Relaxed surfaces of Hf7ZrO16 (P1)

Miller indices refer to the conventional cell with roughly a = 7.2 Å, b = 7.2 Å, c = 7.3 Å, alpha = 119.2°, beta = 119.2°, gamma = 90.4°. A slab's termination, or an adsorbate's site, needn't be the most stable one. Unless it was free, the lattice is the bulk crystal's, which may come from another functional.

A (01-1) slab (28 Hf, 64 O and 4 Zr atoms), relaxed in r2SCAN with the first 40 atoms held:
96
Lattice="7.2763 0 0 -0.3091 12.459 0 0 0 26.8193" pbc="T T F"
O 6.966 0.84 11.256
O 1.704 3.233 11.307
O 3.174 7.069 11.256
O 5.187 9.463 11.307
O 6.947 6.106 11.656
O 3.154 12.336 11.656
Hf 1.65 1.128 12.069
Hf 5.133 7.357 12.069
Hf 5.166 1.06 12.172
Hf 1.373 7.29 12.172
Hf -0.001 4.109 12.259
Hf 3.483 10.338 12.259
O 5.474 3.171 12.365
Hf 3.517 4.037 12.364
O 1.682 9.4 12.365
Hf 7.001 10.266 12.364
O 1.835 5.209 12.896
O 5.319 11.439 12.896
O 3.324 2.013 13.015
O 6.808 8.242 13.015
O 4.584 5.723 13.146
O 0.791 11.952 13.146
O 0.585 2.403 13.41
O 4.069 8.633 13.41
O 6.967 4.942 14.211
O 3.174 11.171 14.211
O 5.478 1.11 14.264
O 1.685 7.339 14.264
O 3.46 3.989 14.601
O 6.943 10.219 14.601
Hf 1.644 5.245 15.025
Hf 5.127 11.474 15.025
Hf 5.165 5.168 15.126
Hf 1.373 11.397 15.126
Hf 3.786 1.992 15.22
Hf -0.007 8.222 15.22
O 1.995 1.045 15.308
Zr 0.03 1.921 15.308
O 5.479 7.274 15.308
Zr 3.514 8.151 15.308
O 4.317 1.278 7.953
O 3.03 3.5 8.365
O 5.25 5.33 8.364
O 6.698 9.237 8.381
O 1.4 11.571 8.37
O 7.063 1.989 8.521
O 3.244 8.215 8.555
Hf 4.894 3.023 8.886
O 1.515 5.48 9.034
O 5.218 11.521 9.133
Hf 1.275 9.534 9.179
Hf 0.087 0.046 9.276
Zr 3.589 0.054 9.265
Hf 1.325 3.164 9.286
Hf 3.517 6.179 9.289
Hf 4.881 9.354 9.266
Zr 6.875 6.041 9.492
O 1.852 1.163 9.937
O 5.295 7.333 9.975
O 6.819 4.059 10.102
O 3.086 10.319 10.065
O 0.775 7.869 10.245
O 4.496 1.773 10.369
O 4.022 4.633 10.534
O 0.287 10.802 10.52
O 5.674 3.155 15.838
O 1.78 9.312 15.891
O 6.826 12.348 15.987
O 1.215 3.583 16.133
O 3.223 6.173 16.055
O 4.705 9.829 16.104
O 0.454 6.354 16.337
O 4.378 0.268 16.364
O 3.551 2.741 17.133
O 1.745 11.487 17.163
O 5.203 5.225 17.344
O 6.941 8.739 17.279
O 3.504 8.268 17.5
O 7.202 1.905 17.593
Hf 5.566 3.113 17.94
Hf 1.76 3.082 18.062
Hf 3.622 6.321 18.149
Hf 1.66 9.395 18.078
Hf 5.117 9.457 18.069
Hf 0.157 12.288 18.128
Hf 7.071 6.365 18.213
Hf 3.903 0.013 18.281
O 5.511 11.49 18.262
O -0.051 4.35 18.665
O 2.038 1.094 18.81
O 2.76 4.669 18.813
O 1.504 7.322 18.763
O 5.347 7.301 18.948
O 3.364 10.407 18.863
O 4.919 1.585 19.037
O 0.493 10.572 19.165

A (01-1) slab (14 Hf, 32 O and 2 Zr atoms), relaxed in r2SCAN with the first 21 atoms held:
48
Lattice="7.1374 0 0 -3.5514 6.3508 0 0 0 26.0319" pbc="T T F"
O 2.007 5.091 10.845
Hf 1.798 2.893 11.27
Hf 0.146 6.004 11.37
Hf 0.006 -0.001 11.465
Zr -1.651 3.107 11.553
O -1.845 5.25 11.552
O 5.285 1.059 12.099
O 0.218 3.935 12.221
O 3.486 3.22 12.352
O 1.204 1.343 12.622
O 3.004 5.67 13.41
O -0.068 6.26 13.462
O -1.583 3.083 13.81
Hf 5.348 0.889 14.223
Hf 3.691 3.991 14.326
Hf 0 4.345 14.413
Hf 1.897 1.1 14.518
O 1.698 3.23 14.519
O -1.857 5.41 15.05
O 3.758 1.919 15.169
O -0.095 1.208 15.3
O -0.657 3.315 7.459
O 3.456 3.997 7.549
O 1.891 0.877 7.669
O 5.243 0.795 8.126
Hf -1.763 4.745 8.318
Hf 0.127 1.725 8.412
Hf 3.47 1.991 8.46
Hf 2.028 5.117 8.713
O 1.695 3.094 9.117
O -3.336 5.993 9.243
O -0.037 5.277 9.27
O 4.777 3.3 9.598
O 3.035 1.341 10.339
O -0.09 1.916 10.415
O 1.246 5.699 15.479
O -0.509 3.675 16.284
O 3.427 4.231 16.309
O 1.956 1.089 16.691
Hf 0.112 1.915 17.265
Hf -1.805 5.187 17.329
O 5.224 1.274 17.4
Hf 3.522 2.478 17.358
Zr 1.753 5.447 17.479
O 1.646 3.248 18.035
O -3.487 6.268 18.027
O -0.071 5.667 18.191
O 4.727 3.663 18.422

A (010) slab (28 Hf, 64 O and 4 Zr atoms), relaxed in r2SCAN with the first 40 atoms held:
96
Lattice="7.2756 0 0 0.3196 12.4653 0 0 0 26.8146" pbc="T T F"
O 5.442 1.705 11.236
O 1.964 7.938 11.236
O 3.437 4.085 11.308
O 7.235 10.318 11.308
O 1.665 0.732 11.635
O 5.462 6.965 11.635
Hf 3.487 1.986 12.061
Hf 7.285 8.219 12.061
Hf 7.242 1.915 12.159
Hf 5.139 4.963 12.246
Hf 3.764 8.148 12.159
Hf 1.661 11.196 12.246
O 6.942 4.029 12.345
Hf 1.621 4.89 12.348
O 3.464 10.261 12.345
Hf 5.419 11.123 12.348
O 3.297 6.071 12.878
O 7.095 12.303 12.878
O 1.809 2.864 13.005
O 5.606 9.096 13.005
O 4.034 0.344 13.117
O 0.557 6.577 13.117
O 4.563 3.259 13.407
O 1.085 9.492 13.407
O 5.441 5.812 14.182
O 1.963 12.044 14.182
O 6.922 1.968 14.252
O 3.444 8.201 14.252
O 1.684 4.843 14.585
O 5.481 11.076 14.585
Hf 3.489 6.1 15.009
Hf 7.287 12.333 15.009
Zr 7.24 6.024 15.11
Zr 3.762 12.256 15.11
Hf 1.347 2.845 15.205
Hf 5.145 9.078 15.205
O 3.153 1.92 15.299
Hf 5.104 2.775 15.306
O 6.951 8.153 15.299
Hf 1.626 9.007 15.306
O 4.65 8.378 7.947
O 5.894 10.644 8.342
O 1.91 3.899 8.351
O 7.184 6.21 8.374
O 3.661 12.426 8.357
O 5.396 2.854 8.548
O 1.877 9.069 8.506
Hf 4.035 10.082 8.855
O 7.115 0.136 9.014
O 3.419 6.189 9.138
Zr 3.727 3.987 9.234
Hf 7.321 4.154 9.169
Hf 5.089 0.786 9.269
Hf 1.557 7.129 9.27
Hf 5.35 7.138 9.288
Zr 0.324 10.267 9.255
Hf 1.741 0.662 9.506
O 7.071 8.241 9.933
O 3.318 1.949 9.962
O 5.536 4.967 10.057
O 2.114 11.157 10.094
O 0.585 2.501 10.23
O 4.447 8.858 10.357
O 1.066 5.425 10.503
O 4.928 11.726 10.524
O 3.252 10.23 15.825
O 6.827 3.924 15.877
O 5.404 0.807 16.045
O 1.807 6.987 15.972
O 3.94 4.453 16.08
O 0.46 10.668 16.11
O 0.909 0.97 16.319
O 4.572 7.348 16.345
O 5.384 9.834 17.116
O 6.886 6.11 17.16
O 1.681 3.384 17.252
O 3.747 12.302 17.352
O 5.119 2.889 17.486
O 1.732 8.99 17.571
Hf 3.372 10.194 17.926
Hf 3.507 4.08 18.047
Hf 7.178 10.167 18.041
Hf 5 0.943 18.135
Hf 6.968 4.019 18.066
Hf 1.198 6.913 18.116
Hf 1.553 0.976 18.202
O 3.118 6.113 18.236
Hf 5.037 7.091 18.265
O 7.128 1.949 18.747
O 1.716 11.429 18.652
O 5.261 5.029 18.848
O 6.898 8.181 18.792
O 6.196 11.762 18.794
O 3.269 1.929 18.926
O 4.016 8.663 19.018
O 0.862 5.197 19.154

A (100) slab (28 Hf, 64 O and 4 Zr atoms), relaxed in r2SCAN with the first 40 atoms held:
96
Lattice="7.2756 0 0 -0.2912 12.4703 0 0 0 26.8098" pbc="T T F"
O 5.647 0.761 11.521
Hf 3.814 6.12 11.513
O 1.863 6.996 11.521
Hf 0.031 12.355 11.513
Zr 0.064 6.049 11.617
Zr 3.556 12.284 11.617
Hf 5.949 2.867 11.706
Hf 2.165 9.102 11.706
Hf 2.19 2.793 11.808
Hf 5.683 9.028 11.808
O 0.375 4.036 12.237
O 3.867 10.271 12.237
O 2.128 0.689 12.568
O 4.146 3.072 12.623
O 5.62 6.924 12.568
O 0.362 9.307 12.623
O 3.259 5.624 13.405
O 6.751 11.859 13.405
O 6.524 2.311 13.692
O 2.741 8.547 13.692
O 0.517 6.022 13.828
O 4.009 12.257 13.828
O 2.003 2.819 13.938
O 5.495 9.054 13.938
Hf 0.324 3.994 14.467
O 5.645 4.866 14.469
Hf 3.816 10.229 14.467
O 1.862 11.101 14.469
Hf 3.846 3.925 14.565
Hf 0.062 10.16 14.565
Hf 2.465 0.741 14.659
Hf 5.957 6.976 14.659
Hf 5.983 0.668 14.758
Hf 2.2 6.903 14.758
O 4.166 1.925 15.185
O 0.382 8.16 15.185
O 2.147 4.799 15.519
O 5.639 11.034 15.519
O 0.659 0.948 15.565
O 4.151 7.183 15.565
O 3.023 9.915 7.657
O 6.184 6.464 7.803
O 5.76 0.731 7.892
O 1.086 3.363 8.027
O 1.797 6.942 8.03
O 0.166 10.099 7.972
O 2.327 0.712 8.066
O 3.885 3.695 8.166
Hf -0.066 8.034 8.548
Hf 4.033 1.677 8.611
O 5.293 9.025 8.576
Hf 0.213 1.715 8.686
Hf 3.375 8.212 8.703
Hf 2.078 4.957 8.777
Hf 1.878 11.104 8.754
Hf 5.7 11.054 8.771
Hf 5.544 4.926 8.897
O 3.908 6.134 9.254
O 0.039 12.239 9.341
O 5.911 2.815 9.483
O 3.864 11.752 9.541
O 0.276 5.287 9.694
O 1.793 9.016 9.67
O 3.38 1.693 10.485
O 6.743 7.785 10.463
O 2.619 4.469 10.714
O 6.11 10.689 10.744
O 0.613 1.857 10.779
O 3.989 8.146 10.847
O 1.739 11.185 10.948
O 5.42 4.876 10.998
O 7.088 3.377 16.279
O 3.249 9.701 16.307
O 6.623 6.274 16.465
O 3.064 0.178 16.602
O 4.299 3.976 16.712
O 0.461 10.166 16.755
O 5.809 0.693 16.865
O 1.981 6.861 16.894
Hf 4.25 2.006 17.308
Hf 2.521 4.852 17.543
Hf 0.272 7.991 17.526
Zr 0.319 1.896 17.578
Zr 3.759 8 17.577
Hf 2.257 10.983 17.645
Hf 5.946 11.143 17.56
O 5.632 8.964 17.677
O 2.369 2.563 17.818
Hf 6.219 5.054 17.971
O 4.052 6.029 18.322
O 0.317 12.26 18.275
O 0.798 4.471 18.441
O 2.096 8.909 18.445
O 4.12 11.208 18.442
O 5.834 2.708 18.471
O 6.831 6.756 18.873

A (10-1) slab (28 Hf, 64 O and 4 Zr atoms), relaxed in r2SCAN with the first 40 atoms held:
96
Lattice="7.2763 0 0 0.3017 12.4757 0 0 0 26.8035" pbc="T T F"
Hf 5.623 5.266 11.508
O 0.306 6.129 11.521
Hf 2.136 11.504 11.508
O 4.095 12.367 11.521
Hf 2.107 5.19 11.605
Hf 5.896 11.428 11.605
Hf 3.487 2.004 11.698
Hf 7.276 8.242 11.698
Zr 7.242 1.943 11.794
Zr 3.755 8.181 11.794
O 1.795 3.192 12.228
O 5.584 9.43 12.228
O 5.278 2.224 12.624
O 3.809 6.058 12.561
O 1.79 8.462 12.624
O 0.322 12.296 12.561
O 6.172 4.769 13.402
O 2.685 11.007 13.402
O 2.899 1.452 13.681
O 6.688 7.69 13.681
O 1.645 5.17 13.808
O 5.434 11.408 13.808
O 0.155 1.961 13.936
O 3.944 8.199 13.936
Hf 1.836 3.142 14.456
O 3.789 4.009 14.483
Hf 5.625 9.379 14.456
O 0.302 10.247 14.483
Hf 5.591 3.071 14.561
Hf 3.481 6.126 14.647
Hf 2.104 9.309 14.561
Hf 7.27 12.363 14.647
Hf 7.239 6.05 14.748
Hf 3.752 12.288 14.748
O 5.264 1.07 15.171
O 1.776 7.307 15.171
O 7.296 3.945 15.509
O 3.809 10.183 15.509
O 1.493 0.088 15.569
O 5.282 6.326 15.569
O 2.614 2.827 7.654
O 7.029 11.846 7.794
O 0.189 6.111 7.884
O 5.481 3.007 7.963
O 4.852 8.74 8.022
O 4.149 12.327 8.019
O 3.601 6.084 8.056
O 2.056 9.079 8.156
Hf 5.707 0.943 8.542
O 0.35 1.93 8.589
Hf 1.908 7.064 8.6
Hf 2.272 1.122 8.698
Hf 3.768 4.016 8.748
Hf 5.737 7.097 8.679
Hf 7.225 3.963 8.761
Hf 3.868 10.344 8.764
Hf 0.398 10.313 8.89
O 2.034 11.521 9.238
O 5.609 5.153 9.323
O 7.311 8.197 9.474
O 1.779 4.641 9.556
O 3.859 1.922 9.661
O 5.661 10.664 9.694
O 6.172 0.667 10.456
O 2.554 7.053 10.479
O 6.795 3.603 10.731
O 3.31 9.854 10.695
O 1.672 1.046 10.84
O 5.344 7.232 10.77
O 3.909 4.101 10.936
O 0.521 10.265 10.988
O 2.385 2.593 16.295
O 6.102 8.763 16.278
O 6.597 11.681 16.465
O 2.869 5.561 16.588
O 1.666 9.347 16.715
O 5.212 3.063 16.755
O 7.415 6.072 16.842
O 3.969 12.257 16.872
Hf 1.707 7.383 17.306
Hf 1.897 0.907 17.538
Hf 5.38 0.914 17.515
Hf 6.99 4.047 17.549
Hf 5.634 7.241 17.536
Hf 3.425 10.252 17.534
O 7.316 1.869 17.68
Zr 3.395 3.899 17.66
O 3.611 7.921 17.8
Zr 6.979 10.448 17.989
O 5.357 5.178 18.259
O 1.917 11.445 18.308
O 3.546 1.813 18.429
O 1.533 4.136 18.446
O 7.368 8.051 18.452
O 5.122 9.903 18.473
O 6.388 12.167 18.879
